Relaxed surfaces of ScHfCo6B4 (Pmmm)

Miller indices refer to the conventional cell with roughly a = 4.8 Å, b = 8.4 Å, c = 3.0 Å. A slab's termination, or an adsorbate's site, needn't be the most stable one. Unless it was free, the lattice is the bulk crystal's, which may come from another functional.

A (010) slab (16 B, 24 Co, 4 Hf and 4 Sc atoms, net moment 3.5 μB), relaxed in r2SCAN with the first 18 atoms held:
48
Lattice="4.8344 0 0 0 5.9488 0 0 0 30.3468" pbc="T T F"
B 0 0 13.087
B 0 2.974 13.087
Co 1.218 1.487 13.756
Co 3.617 1.487 13.756
Co 1.218 4.462 13.756
Co 3.617 4.462 13.756
B 2.417 0 14.472
B 2.417 2.974 14.472
Sc 0 0 15.875
Co 2.417 1.487 15.875
Sc 0 2.974 15.875
Co 2.417 4.462 15.875
B 2.417 0 17.277
B 2.417 2.974 17.277
Co 1.218 1.487 17.993
Co 3.617 1.487 17.993
Co 1.218 4.462 17.993
Co 3.617 4.462 17.993
Co 2.417 1.487 7.389
Co 2.417 4.462 7.389
Sc 0 0 7.691
Sc 0 2.974 7.691
B 2.417 0 8.675
B 2.417 2.974 8.675
Co 1.224 1.487 9.597
Co 3.611 1.487 9.597
Co 1.224 4.462 9.597
Co 3.611 4.461 9.597
B 0 0 10.292
B 0 2.974 10.292
Hf 2.417 0 11.697
Co 0 1.487 11.685
Hf 2.417 2.974 11.697
Co 0 4.462 11.685
B 0.005 0 18.752
B 4.829 2.974 18.752
Hf 2.436 0 19.953
Hf 2.398 2.974 19.953
Co 0 1.487 20.106
Co 0 4.462 20.106
B 4.48 0 21.862
B 0.354 2.974 21.862
Co 1.247 1.224 22.104
Co 3.588 1.75 22.104
Co 3.588 4.198 22.104
Co 1.247 4.725 22.104
B 2.794 0 22.42
B 2.04 2.974 22.42

A (100) slab (24 B, 36 Co, 6 Hf and 6 Sc atoms, net moment 1.2 μB), relaxed in r2SCAN with the first 24 atoms held:
72
Lattice="5.9488 0 0 0 8.3745 0 0 0 28.2857" pbc="T T F"
Co 1.487 2.119 12.334
Co 4.462 2.119 12.334
Co 1.487 6.256 12.334
Co 4.462 6.256 12.334
Co 1.487 0 13.534
Co 4.462 0 13.534
B 0 1.402 13.534
B 2.974 1.402 13.534
Hf 0 4.187 13.534
Hf 2.974 4.187 13.534
B 0 6.972 13.534
B 2.974 6.972 13.534
Co 1.487 2.119 14.734
Co 4.462 2.119 14.734
Co 1.487 6.256 14.734
Co 4.462 6.256 14.734
Sc 0 0 15.951
Sc 2.974 0 15.951
B 0 2.787 15.951
B 2.974 2.787 15.951
Co 1.487 4.187 15.951
Co 4.462 4.187 15.951
B 0 5.587 15.951
B 2.974 5.587 15.951
Co 1.487 2.518 7.444
Co 4.462 2.518 7.444
Co 1.487 5.856 7.444
Co 4.462 5.856 7.444
B 0 1.57 8.409
B 2.974 1.57 8.407
B 0 6.805 8.409
B 2.974 6.805 8.407
Co 1.487 0 8.461
Co 4.462 0 8.461
Hf 0 4.187 8.871
Hf 2.974 4.187 8.874
Co 1.488 2.021 9.868
Co 4.46 2.021 9.868
Co 1.488 6.353 9.868
Co 4.46 6.353 9.868
B 0 2.753 11.1
B 2.974 2.755 11.102
Co 1.485 4.187 11.118
Co 4.464 4.187 11.118
B 0 5.622 11.1
B 2.974 5.619 11.102
Sc 0 0 11.212
Sc 2.974 0 11.213
Co 1.49 2.094 17.196
Co 4.459 2.094 17.196
Co 1.49 6.281 17.196
Co 4.459 6.281 17.196
Hf 0 4.187 18.206
Hf 2.974 4.187 18.195
B 2.974 1.09 18.338
B 2.974 7.285 18.338
Co 1.285 0 18.382
Co 4.664 0 18.382
B 0 1.603 18.663
B 0 6.772 18.663
Co 1.724 2.065 19.657
Co 4.225 2.065 19.657
Co 1.724 6.309 19.657
Co 4.225 6.309 19.657
B 0 2.611 20.242
B 0 5.764 20.242
Sc 0 0 20.536
Sc 2.974 0 20.558
B 2.974 3.291 20.577
Co 1.221 4.187 20.627
Co 4.728 4.187 20.627
B 2.974 5.084 20.577

A (120) slab (32 B, 48 Co, 8 Hf and 8 Sc atoms, net moment 6.5 μB), relaxed in r2SCAN with the first 38 atoms held:
96
Lattice="5.9488 0 0 0 12.7914 0 0 0 27.1378" pbc="T T F"
B 0 10.054 11.188
B 2.974 10.054 11.188
Co 1.487 11.43 11.432
Co 4.462 11.43 11.432
Co 1.487 5.001 11.469
Co 4.462 5.001 11.469
B 0 12.788 11.723
B 2.974 12.788 11.723
Hf 0 2.74 12.248
Hf 2.974 2.74 12.248
Co 1.487 9.136 12.248
Co 4.462 9.136 12.248
B 0 5.484 12.772
B 2.974 5.484 12.772
Co 1.487 0.479 13.026
Co 4.462 0.479 13.026
Co 1.487 6.842 13.064
Co 4.462 6.842 13.064
B 0 8.218 13.308
B 2.974 8.218 13.308
Co 1.487 4.567 13.83
Co 4.462 4.567 13.83
Sc 0 10.963 13.83
Sc 2.974 10.963 13.83
B 0 0.917 14.353
B 2.974 0.917 14.353
Co 1.487 2.292 14.597
Co 4.462 2.292 14.597
Co 1.487 8.655 14.634
Co 4.462 8.655 14.634
B 0 3.65 14.889
B 2.974 3.65 14.889
Hf 0 6.394 15.413
Hf 2.974 6.394 15.413
Co 1.487 12.79 15.413
Co 4.462 12.79 15.413
B 0 9.138 15.937
B 2.974 9.138 15.937
Co 1.3 10.21 7.611
Co 4.648 10.21 7.611
Sc 0 3.568 7.781
Sc 2.974 3.572 7.763
Co 1.434 1.288 8.211
Co 4.514 1.288 8.211
B 0 6.89 8.314
Co 1.758 7.756 8.336
Co 4.191 7.756 8.336
B 2.974 9.349 8.319
B 0 8.715 8.364
B 2.974 6.171 8.553
Co 1.251 5.507 9.03
Co 4.698 5.507 9.03
Hf 2.974 11.848 9.174
Hf 0 11.935 9.255
B 2.974 1.693 9.408
B 0 1.798 9.523
Co 1.589 3.186 9.871
Co 4.36 3.186 9.871
B 2.974 4.837 9.899
Co 1.473 9.604 9.853
Co 4.476 9.604 9.853
B 0 4.43 10.146
Co 1.511 0.934 10.672
Co 4.438 0.934 10.672
Sc 0 7.348 10.784
Sc 2.974 7.361 10.774
Co 1.479 4.154 16.218
Co 4.47 4.154 16.218
Co 1.566 10.506 16.208
Co 4.383 10.506 16.208
B 0 11.791 16.404
Sc 0 1.857 16.801
Sc 2.974 1.872 16.822
B 2.974 12.014 16.786
Co 1.487 8.211 16.993
Co 4.462 8.211 16.993
B 0 5.069 17.735
Co 1.745 5.966 17.803
Co 4.204 5.966 17.803
B 2.974 4.369 17.894
Co 1.253 12.274 17.875
Co 4.695 12.274 17.875
B 0 6.899 18.106
B 2.974 7.428 18.321
Hf 0 10.007 18.308
Hf 2.974 10.004 18.392
Co 1.207 3.636 18.548
Co 4.742 3.636 18.548
B 2.974 12.698 18.527
B 0 0.521 18.987
B 2.974 3.03 19.055
Co 1.776 1.415 19.198
Co 4.173 1.415 19.198
B 0 2.255 19.286
Co 1.329 7.953 19.35
Co 4.62 7.953 19.35
